Relaxed structures: amorphous Si60Al23Ca17 oxynitride with 59% N

A learned potential made each cell by melting and quenching, and DFT then relaxed it at 0 K.

A cell of the glass, with its volume free (Al10Ca7N34O23Si26), relaxed in r2SCAN+rVV10:
100
Lattice="10.6639 0 0 0 10.6639 0 0 0 10.6639" pbc="T T T"
Si 6.979 2.798 0.104
N 5.281 3.001 0.393
N 4.35 0.301 0.488
O 10.048 0.32 0.543
N 3.504 8.197 0.521
N 6.327 8.815 0.63
Al 2.512 0.911 0.991
Al 4.337 6.572 1.024
Si 4.761 9.395 1.049
Ca 7.779 0.056 1.066
Si 1.364 4.936 1.05
N 3.112 5.001 1.224
Al 7.2 7.135 1.218
O 0.494 7.967 1.292
Si 4.779 1.683 1.49
N 7.885 2.596 1.517
O 0.779 3.419 1.547
Si 2.091 8.443 1.491
N 2.095 10.096 2.019
N 3.266 2.169 2.069
O 8.693 7.058 2.054
N 0.46 5.626 2.321
N 5.774 6.659 2.256
Si 10.228 7.039 2.409
Al 3.21 3.826 2.724
Ca 10.552 10.136 2.707
N 5.812 1.457 2.842
N 4.761 9.466 2.773
O 8.397 9.968 3.001
Si 7.102 2.574 3.065
Si 0.391 4.086 3.094
N 2.615 7.863 3.082
Si 3.16 9.589 3.328
O 0.119 1.436 3.531
Al 5.899 8.274 3.618
O 6.686 4.026 3.698
O 9.655 3.71 3.787
Al 5.786 5.541 3.762
O 4.087 4.918 3.91
N 1.813 3.916 3.962
N 10.473 7.586 3.97
Al 5.209 0.428 4.348
Si 1.543 7.519 4.32
Si 9.691 2.181 4.443
N 8.002 1.668 4.479
Si 8.023 10.411 4.516
O 5.905 6.973 4.828
N 6.477 9.766 4.799
N 3.385 10.518 4.758
Ca 1.973 1.841 5.103
Si 2.842 4.737 5.075
N 1.297 8.947 5.2
N 2.035 6.296 5.496
Si 10.263 8.545 5.461
N 9.397 10.016 5.524
O 5.395 1.757 5.74
N 10.389 2.127 5.981
Si 2.473 9.774 6.085
N 3.353 3.667 6.201
Al 7.155 2.131 6.312
O 10.496 4.798 6.306
Ca 5.784 8.427 6.578
Si 0.537 6.192 6.653
O 1.446 0.175 6.827
Al 10.351 0.463 6.78
N 10.164 7.498 6.765
Si 4.419 2.594 6.911
Si 10.107 3.392 7.057
N 3.409 8.801 7.075
N 8.386 3.394 7.197
Al 2.936 7.054 7.163
O 7.436 0.702 7.265
O 4.417 6.235 7.441
O 5.891 3.203 7.612
N 3.5 1.595 7.926
O 6.816 5.651 8.004
N 1.539 6.167 8.049
Si 7.216 4.097 8.145
N 0.679 3.321 8.338
N 9.858 0.744 8.557
Si 8.162 0.418 8.674
Si 5.445 6.269 8.665
Si 2.235 2.308 8.808
O 5.801 7.898 8.791
Si 1.508 4.735 8.916
Ca 3.146 10.056 9.029
Ca 9.999 7.777 9.15
N 8.081 9.493 9.161
N 2.85 3.807 9.48
O 0.89 9.348 9.538
Si 0.237 0.131 9.806
O 7.578 3.936 9.754
Si 7.017 8.428 9.779
O 7.441 1.417 9.864
N 1.61 1.223 10.03
N 4.936 5.663 10.139
O 7.851 7.068 10.218
O 0.684 5.264 10.291
Si 4.126 4.219 10.53
Ca 9.924 2.634 10.64

A cell of the glass, with its volume free (Al10Ca8N34O24Si26), relaxed in r2SCAN+rVV10:
102
Lattice="10.7825 0 0 0 10.7825 0 0 0 10.7825" pbc="T T T"
O 9.263 6.464 0.042
Si 8.298 7.762 0.183
Si 0.766 3.745 0.499
N 4.302 6.365 0.482
N 2.369 3.326 0.614
N 3.33 9.082 0.622
N 10.665 2.217 0.745
N 5.782 3.08 0.665
N 6.793 7.232 0.821
Si 4.128 10.613 0.789
N 9.034 9.062 1.013
Ca 7.128 1.133 1.226
Si 3.425 7.575 1.374
Ca 0.586 9.218 1.401
O 5.577 10.491 1.455
O 3.144 0.839 1.567
O 1.873 7.141 1.612
O 0.307 4.779 1.697
Si 2.79 2.389 1.935
Al 5.552 6.432 1.964
Si 5.638 3.512 2.271
Si 10.725 1.818 2.44
Ca 6.973 9.009 2.49
O 6.218 5.016 2.613
Al 1.383 5.779 2.635
O 10.649 0.187 2.81
N 4.033 3.147 2.816
N 4.378 7.559 2.825
Ca 8.984 5.524 3.007
N 1.504 2.231 3.086
N 9.532 2.763 3.229
N 6.615 2.551 3.252
N 8.047 0.329 3.539
O 0.211 6.663 3.615
Si 8.142 2.025 3.731
N 2.785 5.456 3.843
O 8.166 7.685 3.914
Si 3.519 3.939 4.229
Si 3.526 6.99 4.199
Al 9.868 10.759 4.506
O 6.127 9.31 4.591
N 2.271 8.209 4.661
Si 1.589 1.782 4.76
O 10.384 8.848 4.791
Si 0.7 7.56 4.866
Si 7.045 10.617 4.89
O 2.71 0.425 5.036
Si 6.247 2.66 4.958
N 5.104 3.971 5.044
O 9.484 4.843 5.047
Si 8.747 8.417 5.225
Al 9.779 3.112 5.279
N 5.775 1.009 5.359
N 0.032 1.465 5.369
N 2.579 3.049 5.421
N 7.933 2.495 5.463
N 4.608 6.787 5.492
Si 2.505 9.54 5.747
N 8.442 10.045 5.793
Al 5.389 8.395 5.943
Si 4.277 0.509 5.998
Si 5.014 5.3 6.11
O 0.634 6.738 6.292
O 8.987 7.219 6.315
N 4.088 9.644 6.329
Al 10.017 5.618 6.509
O 6.559 5.289 6.795
O 1.283 9.757 6.756
Si 3.231 3.051 7.028
O 10.637 3.938 6.984
N 6.639 8.068 7.18
N 3.951 1.518 7.319
N 4.142 4.482 7.439
Al 7.66 6.626 7.356
Ca 8.201 1.098 7.611
Al 5.871 4.259 8.092
O 9.01 5.69 8.119
O 2.006 2.92 8.167
Ca 0.532 8.176 8.207
O 6.391 10.587 8.267
Si 0.46 3.402 8.388
Ca 1.771 0.307 8.649
Si 6.628 8.979 8.576
Al 5.193 1.079 8.7
O 10.382 2.031 8.796
N 6.24 2.646 8.807
O 2.534 8.725 8.85
N 8.118 8.695 9.442
N 5.302 8.247 9.469
N 6.251 5.263 9.595
N 0.337 4.436 9.727
Si 3.819 9.107 9.702
N 4.103 0.082 9.84
Al 9.361 5.09 9.778
O 10.75 9.803 9.791
Ca 3.755 4.396 10.098
N 8.558 0.701 10.171
Si 6.774 3.596 10.206
Si 9.488 2.088 10.281
N 8.488 3.524 10.298
Si 5.683 6.775 10.313
Si 9.159 9.905 10.277

A cell of the glass, with its volume free (Al10Ca7N34O23Si26), relaxed in r2SCAN+rVV10:
100
Lattice="10.6327 0 0 0 10.6327 0 0 0 10.6327" pbc="T T T"
Ca 2.05 8.138 0.023
N 3.144 3.131 0.091
O 5.087 8.131 0.136
Al 6.791 9.454 0.12
O 8.143 2.051 0.219
Si 2.669 4.703 0.306
N 3.483 6.251 0.29
O 6.114 0.406 0.491
N 10.296 6.497 0.542
N 7.915 5.013 0.602
O 5.947 3.107 0.771
Si 0.505 10.381 0.831
N 2.197 10.413 1.119
Ca 4.133 1.23 1.164
N 10.232 3.5 1.213
Si 9.483 5.061 1.151
Si 4.659 6.935 1.302
O 7.326 8.468 1.369
Si 6.669 4.382 1.551
N 5.714 5.77 1.91
O 2.16 4.409 2.103
Si 10.582 7.018 2.221
N 1.461 7.61 2.23
Ca 7.343 1.488 2.283
N 0.089 10.47 2.494
Si 1.822 0.027 2.845
Al 0.395 4.026 2.791
N 9.95 5.548 2.771
N 4.229 7.526 2.824
Al 7.665 8.393 2.993
O 9.522 8.102 3.066
Al 2.98 3.154 3.168
N 7.153 3.888 3.153
Si 2.619 7.812 3.385
N 2.011 1.636 3.451
N 4.686 2.537 3.484
Si 5.425 6.438 3.46
Si 9.774 9.721 3.633
N 8.098 10.071 3.631
N 2.597 9.485 3.871
Si 5.802 3.699 4.124
N 6.67 7.364 4.147
N 5.655 0.118 4.525
O 10.618 3.738 4.477
N 4.912 5.186 4.53
O 2.499 6.507 4.467
Ca 8.588 5.418 4.647
O 2.679 3.782 4.903
Si 4.928 1.589 4.979
Al 3.994 9.888 4.954
O 10.376 9.935 5.1
Si 7.238 10.443 5.054
Si 3.305 5.296 5.187
Al 2.092 1.882 5.321
N 6.053 2.811 5.634
Si 6.074 7.828 5.731
N 3.594 0.937 5.863
N 8.129 0.963 5.911
N 4.399 8.321 5.948
O 9.762 6.831 5.982
Si 10.551 3.564 6.087
O 7.053 9.137 6.09
Al 9.926 0.516 6.267
N 0.597 2.006 6.44
Si 7.51 2.393 6.55
N 8.848 3.589 6.48
O 6.62 6.667 6.675
O 1.652 7.628 6.729
N 0.794 4.891 6.949
N 3.413 5.708 6.888
Si 0.363 6.62 6.968
Si 3.272 7.46 7.011
Ca 5.693 4.727 7.388
Ca 8.406 7.878 7.418
O 3.202 3.416 7.918
Si 2.259 4.759 7.87
Ca 3.792 10.439 8.032
N 10.163 10.624 7.956
Si 8.69 3.69 8.239
N 7.213 2.706 8.258
Al 0.484 1.548 8.398
O 8.335 5.234 8.479
O 10.497 7.176 8.474
N 3.566 8.015 8.592
O 2.211 1.259 8.828
N 10.027 2.997 9.014
O 4.747 1.582 9.235
Si 3.319 2.415 9.235
N 5.679 5.914 9.271
O 1.914 5.11 9.434
O 7.944 10.058 9.524
Si 9.554 10.339 9.467
Si 4.507 6.996 9.552
O 8.235 7.519 9.661
Al 7.387 5.948 9.764
Al 6.524 2.005 9.993
Si 9.842 7.534 9.959
N 10.426 9.096 10.4
N 10.412 0.908 10.458
Si 9.707 2.46 10.616

A cell of the glass, with its volume free (Al10Ca8N34O24Si26), relaxed in r2SCAN+rVV10:
102
Lattice="10.7362 0 0 0 10.7362 0 0 0 10.7362" pbc="T T T"
Si 5.758 6.235 0.045
O 10.359 1.219 0.055
Si 10.706 10.319 0.123
O 4.905 4.782 0.199
Si 1.512 6.423 0.212
Ca 3.396 8.841 0.337
Si 8.225 4.957 0.359
N 1.573 10.353 0.692
Ca 6.538 10.601 0.767
O 9.187 6.218 0.897
N 9.495 9.367 0.878
O 2.69 2.035 1.273
O 8.052 1.633 1.384
N 5.5 1.872 1.527
N 6.127 6.702 1.733
N 2.214 6.839 1.67
N 7.504 4.214 1.766
Si 1.831 0.686 1.956
Ca 3.557 4.855 2.133
Si 6.887 2.584 2.157
Si 4.039 1.784 2.258
Ca 9.979 2.849 2.262
O 4.887 9.122 2.442
O 7.414 8.957 2.606
Al 9.125 9.284 2.619
Si 6.822 5.434 2.769
Si 6.092 8.029 2.809
N 3.276 0.326 2.927
N 0.648 1.203 2.977
Si 1.885 6.963 3.292
O 5.454 4.864 3.398
O 3.845 2.862 3.501
O 10.655 4.518 3.53
O 0.232 7.387 3.541
Si 3.806 9.648 3.646
N 6.793 2.535 3.882
N 7.961 6.041 3.939
Al 9.805 6.051 3.901
N 2.317 5.573 4.142
N 2.914 8.203 4.08
N 9.725 9.913 4.213
Si 10.546 0.739 4.366
Al 5.277 3.473 4.447
N 5.78 7.543 4.456
N 9.36 1.902 4.639
Si 1.068 4.706 4.768
O 7.287 0.001 4.942
Ca 2.595 1.649 5.039
Si 7.729 1.636 4.96
Si 7.219 6.932 5.251
Si 4.291 7.927 5.325
N 4.333 9.715 5.323
Ca 0.913 8.905 5.353
Si 8.497 9.748 5.414
O 0.905 0.346 5.533
O 8.295 8.146 5.463
O 10.532 5.708 5.576
O 4.836 1.567 5.841
N 1.285 3.375 5.801
N 5.213 4.153 6.12
Ca 9.477 3.456 6.432
Si 4.762 0.079 6.535
N 7.514 2.026 6.693
N 4.256 7.055 6.745
N 6.959 6.287 6.808
Si 5.324 5.648 6.871
Al 5.762 2.672 7.023
N 8.764 10.183 7.076
Al 0.025 6.285 7.27
Si 1.616 3.747 7.398
N 0.138 8.123 7.422
Si 7.591 0.596 7.707
N 1.557 5.424 7.66
N 6.005 10.636 7.714
O 3.614 0.404 7.771
Si 9.636 9.158 8.124
O 0.215 3.12 8.322
N 9.5 5.392 8.256
O 4.911 5.388 8.44
Al 7.932 6.355 8.425
N 2.777 3.462 8.733
Al 3.906 7.128 8.651
O 2.698 8.575 8.742
N 5.374 2.354 8.813
Si 4.921 0.714 8.865
Si 1.089 8.501 8.887
O 8.671 8.075 9.034
N 0.088 9.942 9.146
Si 2.117 5 9.218
O 7.963 0.839 9.299
Al 4.579 3.884 9.375
Si 10.264 4.332 9.375
Ca 1.793 1.41 9.577
N 2.904 6.24 9.941
N 7.197 5.774 10.006
O 5.118 7.559 10.023
N 0.543 7.587 10.209
O 4.662 10.671 10.244
N 9.086 3.649 10.393
N 0.846 4.831 10.4
Al 8.765 1.868 10.461
Al 9.522 7.715 10.718

A cell of the glass, with its volume free (Al10Ca7N34O23Si26), relaxed in r2SCAN+rVV10:
100
Lattice="10.4616 0 0 0 10.4616 0 0 0 10.4616" pbc="T T T"
O 1.801 1.638 0.018
O 9.711 3.924 0.204
N 3.81 10.373 0.174
N 6.131 6.248 0.28
O 0.362 9.085 0.309
Si 5.455 10.322 0.339
Si 6.035 2.484 0.456
O 9.995 6.845 0.53
Al 3.371 4.094 0.565
O 7.772 8.453 0.803
Si 3.168 1.22 0.924
Ca 9.858 1.641 1.003
N 4.329 2.581 1.004
Al 9.754 5.299 1.279
Si 0.398 7.973 1.541
N 7.338 2.547 1.73
N 1.969 7.375 1.814
O 8.166 5.369 2.04
N 6.065 10.315 1.978
O 2.868 4.693 2.082
Al 6.203 6.227 2.244
Si 7.385 9.151 2.264
N 2.891 0.779 2.55
Si 7.617 3.932 2.702
Si 1.938 5.913 2.664
N 0.346 5.231 2.768
N 8.532 10.338 2.826
N 0.631 2.408 2.945
O 6.168 4.571 3.014
O 4.625 6.526 2.988
N 10.16 8.191 3.032
Al 4.608 0.362 3.142
Al 7.142 1.178 3.078
N 6.848 7.867 3.31
Si 1.68 1.317 3.629
Ca 4.082 3.436 3.558
Si 0.159 3.809 3.736
Si 9.795 9.624 3.775
Ca 2.364 8.621 3.935
N 5.481 1.702 4.014
N 8.82 3.687 3.992
O 4.53 9.335 3.98
O 0.783 10.425 4.02
Ca 8.853 6.496 4.157
N 2.516 6.185 4.308
Si 4.26 6.164 4.537
Si 5.737 8.416 4.612
O 2.619 1.761 4.917
N 7.712 1.263 5.02
N 0.903 4.151 5.256
N 4.863 4.818 5.393
Si 8.512 2.779 5.451
N 9.324 9.275 5.461
Si 6.106 2.029 5.563
Si 1.51 5.69 5.61
O 0.191 6.766 5.594
N 4.771 7.422 5.583
O 6.606 9.388 5.684
Si 7.988 10.28 5.961
N 7.05 3.42 6.166
N 7.651 6.212 6.201
Si 6.352 5.071 6.31
Al 3.37 1.314 6.445
Si 10.291 8.16 6.419
N 9.779 2.244 6.469
O 1.384 8.711 6.496
O 3.541 10.054 6.565
Al 0.818 3.233 6.856
N 5.184 1.696 6.978
N 2.471 5.704 7.029
Al 4.18 6.585 7.153
Si 2.6 9.135 7.476
N 7.885 0.441 7.57
N 2.158 2.081 7.64
Si 8.154 6.726 7.732
Ca 5.624 9.635 7.794
Si 9.195 1.469 7.857
Ca 4.029 3.742 7.91
N 5.56 5.533 7.87
N 9.551 7.757 7.874
O 3.683 8.065 8.084
N 0.305 4.469 8.219
Al 6.617 2.046 8.391
Si 1.698 5.49 8.591
O 7.124 7.773 8.608
O 8.495 2.717 8.738
O 1.95 9.981 8.698
O 10.369 1.046 8.92
Si 1.565 1.117 8.9
N 8.136 5.411 8.906
Si 9.325 4.197 9.075
O 1.419 7.03 9.132
Si 6.419 5.182 9.349
Al 10.403 7.853 9.51
N 6.079 3.545 9.574
N 2.88 4.827 9.561
N 6.315 1.043 9.961
O 5.556 8.82 10.105
Si 6.752 7.729 10.203
Ca 3.173 8.071 10.409

A cell of the glass, with its volume free (Al10Ca7N34O25Si27), relaxed in r2SCAN+rVV10:
103
Lattice="10.6692 0 0 0 10.6692 0 0 0 10.6692" pbc="T T T"
Si 10.538 6.481 0.065
Si 9.179 3.871 0.193
N 10.642 4.762 0.151
N 8.985 7.009 0.431
N 9.664 2.326 0.615
Al 8.411 0.961 1.233
O 9.792 10.435 1.304
O 3.684 1.632 1.433
N 6.421 6.235 1.421
O 0.99 6.515 1.446
N 2.244 3.872 1.529
N 8.253 4.423 1.46
Si 5.243 4.929 1.492
Si 8.113 6.115 1.607
Ca 2.729 7.968 1.615
O 5.125 8.584 1.633
Si 0.834 4.858 1.656
O 6.692 0.898 1.902
Si 2.438 2.27 2.296
Si 10.225 2.625 2.267
N 5.657 3.427 2.329
N 0.897 1.55 2.401
N 4.15 5.987 2.405
Si 5.409 7.15 2.445
Al 5.151 1.578 2.459
Si 0.24 10.56 2.524
Al 7.484 3.386 2.728
N 1.531 9.521 2.716
N 8.788 1.974 2.958
N 10.623 4.259 3.008
N 8.668 6.484 3.185
O 4.853 0.436 3.73
Ca 6.795 10.054 3.827
O 3.088 2.377 3.856
Ca 4.249 4.291 4.022
Si 9.366 5.14 4.026
N 5.941 7.679 3.953
N 9.904 10.525 3.963
N 8.019 4.052 4.31
Si 1.957 9.3 4.339
Si 9.19 1.356 4.498
Al 7.633 7.171 4.525
N 3.237 8.266 4.564
Al 3.636 0.907 4.871
O 0.617 8.441 5.034
Ca 1.531 6.38 5.156
Si 4.65 7.602 5.155
O 8.441 8.623 5.154
Si 9.903 9.33 5.193
N 2.048 0.078 5.322
O 7.908 0.887 5.435
N 10.367 2.138 5.494
N 9.903 5.836 5.526
O 4.134 6.001 5.509
Si 7.147 4.222 5.708
N 7.096 5.985 5.921
N 5.605 3.592 5.993
Si 0.738 0.821 6.137
O 4.787 0.779 6.284
N 5.615 8.22 6.499
N 10.218 10.239 6.63
Si 8.727 5.837 6.748
Al 4.556 4.893 6.835
N 8.462 4.076 6.978
Al 8.577 0.426 7.056
Si 10.284 2.916 7.097
Al 5.289 9.9 7.126
O 1.957 6.659 7.222
Al 4.999 2.255 7.295
O 3.463 3.483 7.347
Si 6.456 6.923 7.316
N 1.142 1.751 7.506
N 0.712 4.215 7.8
Ca 1.437 8.793 7.837
O 6.985 10.454 7.819
N 8.099 6.928 7.946
O 3.798 9.569 7.997
N 9.144 1.891 8.061
Si 1.996 3.064 8.09
N 5.272 5.932 8.152
O 6.419 2.581 8.341
Si 7.957 3.087 8.295
Si 1.254 5.832 8.425
O 4.224 1.34 8.773
N 0.294 7.032 9.211
O 9.053 9.512 9.167
Si 3.499 10.603 9.22
Si 7.525 10.061 9.38
N 2.609 5.425 9.482
Si 4.284 5.932 9.523
Al 8.537 7.771 9.504
O 8.195 4 9.588
O 1.958 10.363 9.583
O 2.301 2.833 9.701
Ca 10.644 0.734 9.759
N 6.76 8.652 9.888
O 4.267 7.426 10.235
O 7.584 0.728 10.267
Ca 5.621 2.079 10.41
O 4.512 10.1 10.433
Si 2.869 4.098 10.571
N 4.593 4.512 10.604
Si 5.285 8.67 10.654
